Relaxed structures: RbCl2

One point defect at a time was put into RbCl2: Rb vacancy; Rb interstitial; Ar interstitial. The perfect cell has 30 atoms. Its lattice was held, and the atoms relaxed.

RbCl2 (I4/mmm), relaxed in PBEsol (our DFT code):
{"group": "I4/mmm", "cell": {"a": 4.484, "c": 20.342}, "sites": [["Cl", "4e", 0, 0, 0.3145], ["Cl", "4e", 0, 0, 0.4468], ["Rb", "4e", 0, 0, 0.1535]]}

RbCl2 (I4/mmm), relaxed in vdW-DF3-opt2 (Quantum ESPRESSO):
{"group": "I4/mmm", "cell": {"a": 4.416, "c": 20.188}, "sites": [["Cl", "4e", 0, 0, 0.311], ["Cl", "4e", 0, 0, 0.4448], ["Rb", "4e", 0, 0, 0.1479]]}

A neutral Rb vacancy in RbCl2 (I4/mmm), 30-atom cell, spin-polarized, relaxed in PBEsol (our DFT code):
{"group": "I4", "cell": {"a": 10.028, "c": 20.342}, "sites": [["Cl", "2a", 0, 0, 0.1138], ["Cl", "2a", 0, 0, 0.2449], ["Cl", "2a", 0, 0, 0.353], ["Cl", "2a", 0, 0, 0.4781], ["Cl", "8c", 0.101, 0.6751, 0.6172], ["Cl", "8c", 0.1016, 0.7032, 0.9863], ["Cl", "8c", 0.1024, 0.6913, 0.8502], ["Cl", "8c", 0.1038, 0.6802, 0.7432], ["Rb", "2a", 0, 0, 0.9472], ["Rb", "8c", 0.0989, 0.6958, 0.4544], ["Rb", "8c", 0.118, 0.7025, 0.1528]]}

A neutral Rb vacancy in RbCl2 (I4/mmm), 30-atom cell, spin-polarized, relaxed in r2SCAN (our DFT code):
{"group": "I4", "cell": {"a": 10.106, "c": 20.65}, "sites": [["Cl", "2a", 0, 0, 0.5133], ["Cl", "2a", 0, 0, 0.6476], ["Cl", "2a", 0, 0, 0.7541], ["Cl", "2a", 0, 0, 0.8779], ["Cl", "8c", 0.1005, 0.6785, 0.0171], ["Cl", "8c", 0.1025, 0.7038, 0.3882], ["Cl", "8c", 0.1034, 0.6816, 0.1428], ["Cl", "8c", 0.1037, 0.6897, 0.2481], ["Rb", "2a", 0, 0, 0.3475], ["Rb", "8c", 0.099, 0.6944, 0.8549], ["Rb", "8c", 0.116, 0.7024, 0.5523]]}

A neutral Rb interstitial in RbCl2 (I4/mmm), 30-atom cell, spin-polarized, relaxed in PBEsol (our DFT code):
{"group": "Cm", "cell": {"a": 14.181, "b": 20.342, "c": 10.028, "beta": 135.0}, "sites": [["Cl", "4b", 0.0002, 0.3192, 0.0002], ["Cl", "4b", 0.0004, 0.4473, 0.0004], ["Cl", "4b", 0.0966, 0.0575, 0.8074], ["Cl", "4b", 0.1025, 0.1913, 0.8016], ["Cl", "4b", 0.1994, 0.3093, 0.5969], ["Cl", "4b", 0.2117, 0.4428, 0.6154], ["Cl", "4b", 0.29, 0.0573, 0.3863], ["Cl", "4b", 0.3008, 0.1909, 0.403], ["Cl", "4b", 0.3979, 0.3093, 0.1982], ["Cl", "4b", 0.4042, 0.4428, 0.1928], ["Rb", "2a", 0.0013, 0, 0.0008], ["Rb", "4b", 0.0001, 0.1732, 0.9997], ["Rb", "4b", 0.1011, 0.3503, 0.7972], ["Rb", "4b", 0.1963, 0.15, 0.5952], ["Rb", "4b", 0.3043, 0.3501, 0.4053], ["Rb", "4b", 0.3987, 0.15, 0.2024]]}

A neutral Rb interstitial in RbCl2 (I4/mmm), 30-atom cell, spin-polarized, relaxed in r2SCAN (our DFT code) (doubtful: this method may have relaxed the cell to another structure than the given one):
{"group": "Cm", "cell": {"a": 14.293, "b": 20.65, "c": 10.106, "beta": 135.0}, "sites": [["Cl", "4b", 0.0961, 0.1834, 0.8055], ["Cl", "4b", 0.097, 0.0535, 0.8035], ["Cl", "4b", 0.2033, 0.3163, 0.5982], ["Cl", "4b", 0.204, 0.4466, 0.5948], ["Cl", "4b", 0.3007, 0.0534, 0.3984], ["Cl", "4b", 0.3062, 0.1836, 0.4119], ["Cl", "4b", 0.3962, 0.2875, 0.206], ["Cl", "4b", 0.4093, 0.4332, 0.1811], ["Cl", "4b", 0.4925, 0.1806, 0.9905], ["Cl", "4b", 0.4934, 0.0518, 0.9954], ["Rb", "2a", 0.4976, 0.5, 0.0019], ["Rb", "4b", 0.1147, 0.345, 0.8183], ["Rb", "4b", 0.1834, 0.1546, 0.5829], ["Rb", "4b", 0.3013, 0.3458, 0.3899], ["Rb", "4b", 0.4003, 0.138, 0.2018], ["Rb", "4b", 0.4979, 0.3262, 0.0183]]}

A neutral Ar interstitial in RbCl2 (I4/mmm), 30-atom cell, relaxed in PBEsol (our DFT code):
{"group": "Cm", "cell": {"a": 14.181, "b": 20.342, "c": 10.028, "beta": 135.0}, "sites": [["Ar", "2a", 0.0006, 0, 0.0003], ["Cl", "4b", 0.0003, 0.316, 0.0002], ["Cl", "4b", 0.0003, 0.4472, 0.0003], ["Cl", "4b", 0.1016, 0.1855, 0.799], ["Cl", "4b", 0.108, 0.0531, 0.7903], ["Cl", "4b", 0.1831, 0.4469, 0.5753], ["Cl", "4b", 0.1978, 0.3145, 0.5964], ["Cl", "4b", 0.3028, 0.1855, 0.404], ["Cl", "4b", 0.3178, 0.0531, 0.4254], ["Cl", "4b", 0.3925, 0.4469, 0.2095], ["Cl", "4b", 0.399, 0.3145, 0.2013], ["Rb", "4b", 0.0003, 0.1628, 0.0001], ["Rb", "4b", 0.1015, 0.3476, 0.8008], ["Rb", "4b", 0.1997, 0.1524, 0.5984], ["Rb", "4b", 0.3009, 0.3476, 0.4019], ["Rb", "4b", 0.3991, 0.1524, 0.1995]]}

A neutral Ar interstitial in RbCl2 (I4/mmm), 30-atom cell, relaxed in vdW-DF3-opt2 (Quantum ESPRESSO):
{"group": "Cm", "cell": {"a": 13.966, "b": 20.188, "c": 9.875, "beta": 135.0}, "sites": [["Ar", "2a", 0.4997, 0.5, 0.9998], ["Cl", "4b", 0.1008, 0.1891, 0.7973], ["Cl", "4b", 0.1063, 0.0551, 0.7901], ["Cl", "4b", 0.1833, 0.4449, 0.5769], ["Cl", "4b", 0.1961, 0.3109, 0.5951], ["Cl", "4b", 0.3033, 0.1891, 0.4046], ["Cl", "4b", 0.316, 0.0551, 0.4228], ["Cl", "4b", 0.3931, 0.4449, 0.2095], ["Cl", "4b", 0.3986, 0.3109, 0.2024], ["Cl", "4b", 0.4997, 0.0546, 0.9999], ["Cl", "4b", 0.4997, 0.1868, 0.9999], ["Rb", "4b", 0.1023, 0.3531, 0.8022], ["Rb", "4b", 0.1994, 0.1469, 0.5969], ["Rb", "4b", 0.3, 0.3531, 0.4028], ["Rb", "4b", 0.397, 0.1469, 0.1975], ["Rb", "4b", 0.4997, 0.3404, 0.9998]]}

A neutral Ar interstitial in RbCl2 (I4/mmm), 30-atom cell, relaxed in r2SCAN (our DFT code):
{"group": "Cm", "cell": {"a": 14.293, "b": 20.65, "c": 10.106, "beta": 135.0}, "sites": [["Ar", "2a", 0.4996, 0.5, 0.9998], ["Cl", "4b", 0.1008, 0.1859, 0.7986], ["Cl", "4b", 0.1071, 0.0521, 0.7897], ["Cl", "4b", 0.1821, 0.4479, 0.5748], ["Cl", "4b", 0.1974, 0.3141, 0.5965], ["Cl", "4b", 0.302, 0.1859, 0.4032], ["Cl", "4b", 0.3172, 0.0521, 0.4248], ["Cl", "4b", 0.3923, 0.4479, 0.2101], ["Cl", "4b", 0.3986, 0.3141, 0.2011], ["Cl", "4b", 0.4997, 0.1844, 0.9998], ["Cl", "4b", 0.4997, 0.0518, 0.9998], ["Rb", "4b", 0.1009, 0.3467, 0.8006], ["Rb", "4b", 0.1993, 0.1533, 0.5982], ["Rb", "4b", 0.3001, 0.3467, 0.4015], ["Rb", "4b", 0.3985, 0.1533, 0.199], ["Rb", "4b", 0.4997, 0.3376, 0.9998]]}
